Relaxed crystal structures

LuScO3 (P63cm), relaxed in PBE0:
{"group": "P6_3cm", "cell": {"a": 6.088, "c": 12.105}, "sites": [["Lu", "2a", 0, 0, 0], ["Lu", "4b", "1/3", "2/3", 0.0374], ["Sc", "6c", 0.3336, 0, 0.2721], ["O", "2a", 0, 0, 0.2992], ["O", "4b", "1/3", "2/3", 0.2517], ["O", "6c", 0.3075, 0, 0.1035], ["O", "6c", 0.36, 0, 0.4395]]}

RbSc2TaO6 (R-3), relaxed in PBE0:
{"group": "R-3", "cell": {"a": 5.421, "c": 20.341}, "sites": [["Ta", "3a", 0, 0, 0], ["Rb", "3b", 0, 0, 0.5], ["Sc", "6c", 0, 0, 0.3256], ["O", "18f", 0.3124, -0.0103, 0.0495]]}

RbSc2NbO6 (R-3), relaxed in PBE0:
{"group": "R-3", "cell": {"a": 5.413, "c": 20.365}, "sites": [["Nb", "3a", 0, 0, 0], ["Rb", "3b", 0, 0, 0.5], ["Sc", "6c", 0, 0, 0.3258], ["O", "18f", 0.3121, -0.0107, 0.0494]]}

RbSc2NbO6 (C2/m), relaxed in PBE0:
{"group": "C2/m", "cell": {"a": 5.411, "b": 9.412, "c": 7.038, "beta": 103.85}, "sites": [["Nb", "2a", 0, 0, 0], ["Sc", "4g", 0, 0.3327, 0], ["Rb", "2d", 0, 0.5, 0.5], ["O", "4i", 0.7268, 0, 0.1472], ["O", "8j", 0.2056, 0.1571, 0.1474]]}

RbScTi2O6 (R-3), relaxed in PBE0:
{"group": "R-3", "cell": {"a": 5.24, "c": 20.327}, "sites": [["Sc", "3a", 0, 0, 0], ["Rb", "3b", 0, 0, 0.5], ["Ti", "6c", 0, 0, 0.3223], ["O", "18f", 0.3513, 0.0005, 0.0491]]}

KScTi2O6 (R-3), relaxed in PBE0:
{"group": "R-3", "cell": {"a": 5.234, "c": 19.338}, "sites": [["Sc", "3a", 0, 0, 0], ["K", "3b", 0, 0, 0.5], ["Ti", "6c", 0, 0, 0.321], ["O", "18f", 0.3508, -0.0011, 0.0517]]}

NaScTi2O6 (R-3), relaxed in PBE0:
{"group": "R-3", "cell": {"a": 5.217, "c": 16.959}, "sites": [["Sc", "3a", 0, 0, 0], ["Na", "3b", 0, 0, 0.5], ["Ti", "6c", 0, 0, 0.3166], ["O", "18f", 0.3492, -0.0062, 0.0592]]}

LiScTi2O6 (R-3), relaxed in PBE0:
{"group": "R-3", "cell": {"a": 5.192, "c": 14.946}, "sites": [["Sc", "3a", 0, 0, 0], ["Li", "3b", 0, 0, 0.5], ["Ti", "6c", 0, 0, 0.3114], ["O", "18f", 0.3474, -0.0131, 0.0673]]}

NaScTi2O6 (R3), relaxed in PBE0:
{"group": "R3", "cell": {"a": 5.204, "c": 16.894}, "sites": [["Sc", "3a", 0, 0, -0.006], ["Na", "3a", 0, 0, 0.1771], ["Ti", "3a", 0, 0, 0.3614], ["Ti", "3a", 0, 0, 0.671], ["O", "9b", 0.3351, 0.0005, 0.0694], ["O", "9b", 0.6327, -0.0034, -0.0488]]}

NaScTi2O6 (P312), relaxed in PBE0:
{"group": "P312", "cell": {"a": 5.209, "c": 5.928}, "sites": [["Sc", "1a", 0, 0, 0], ["Ti", "1c", "1/3", "2/3", 0], ["Ti", "1e", "2/3", "1/3", 0], ["Na", "1d", "1/3", "2/3", 0.5], ["O", "6l", 0.352, -0.0024, 0.1689]]}

NaScTi2O6 (Pmc21), relaxed in PBE0:
{"group": "Pmc2_1", "cell": {"a": 7.553, "b": 5.13, "c": 5.35}, "sites": [["Na", "2a", 0, 0.2478, 0.08], ["Sc", "2b", 0.5, 0.237, -0.0226], ["Ti", "4c", 0.245, 0.2631, 0.5376], ["O", "2a", 0, 0.1877, 0.5267], ["O", "2b", 0.5, 0.3707, 0.6008], ["O", "4c", 0.2277, 0.4265, 0.8727], ["O", "4c", 0.323, 0.0551, 0.2587]]}

NaScTi2O6 (R-3), relaxed in r2SCAN:
{"group": "R-3", "cell": {"a": 5.229, "c": 16.72}, "sites": [["Sc", "3a", 0, 0, 0], ["Na", "3b", 0, 0, 0.5], ["Ti", "6c", 0, 0, 0.3154], ["O", "18f", 0.348, -0.0073, 0.0604]]}

NaScTi2O6 (P21/m), relaxed in PBE0:
{"group": "P2_1/m", "cell": {"a": 9.116, "b": 3.826, "c": 8.377, "beta": 114.3}, "sites": [["Ti", "2e", 0.1327, 0.25, 0.1311], ["Ti", "2e", 0.4617, 0.25, 0.1317], ["Sc", "2e", 0.8083, 0.25, 0.1516], ["Na", "2e", 0.6998, 0.75, 0.4677], ["O", "2e", 0.1032, 0.75, 0.0612], ["O", "2e", 0.4456, 0.75, 0.0659], ["O", "2e", 0.7724, 0.75, 0.0664], ["O", "2e", 0.3534, 0.25, 0.2755], ["O", "2e", 0.6691, 0.25, 0.2918], ["O", "2e", 1.0521, 0.25, 0.2902]]}

RbScTi2O6 (P21/m), relaxed in PBE0:
{"group": "P2_1/m", "cell": {"a": 9.108, "b": 3.855, "c": 9.737, "beta": 117.13}, "sites": [["Ti", "2e", 0.9739, 0.25, 0.1182], ["Ti", "2e", 0.6422, 0.25, 0.1146], ["Sc", "2e", 0.3129, 0.25, 0.1291], ["Rb", "2e", 0.7824, 0.75, 0.4553], ["O", "2e", 0.9485, 0.75, 0.0566], ["O", "2e", 0.6076, 0.75, 0.0587], ["O", "2e", 0.2782, 0.75, 0.055], ["O", "2e", 0.869, 0.25, 0.2464], ["O", "2e", 0.5644, 0.25, 0.254], ["O", "2e", 0.185, 0.25, 0.2539]]}

NaScTi2O6 (R3), relaxed in PBE0:
{"group": "R3", "cell": {"a": 5.162, "c": 14.369}, "sites": [["Na", "3a", 0, 0, 0.359], ["Sc", "3a", 0, 0, 0.635], ["Ti", "3a", 0, 0, 0.1377], ["Ti", "3a", 0, 0, 0.8417], ["O", "9b", 0.326, 0.0136, 0.2304], ["O", "9b", 0.6822, 0.9303, 0.7436]]}
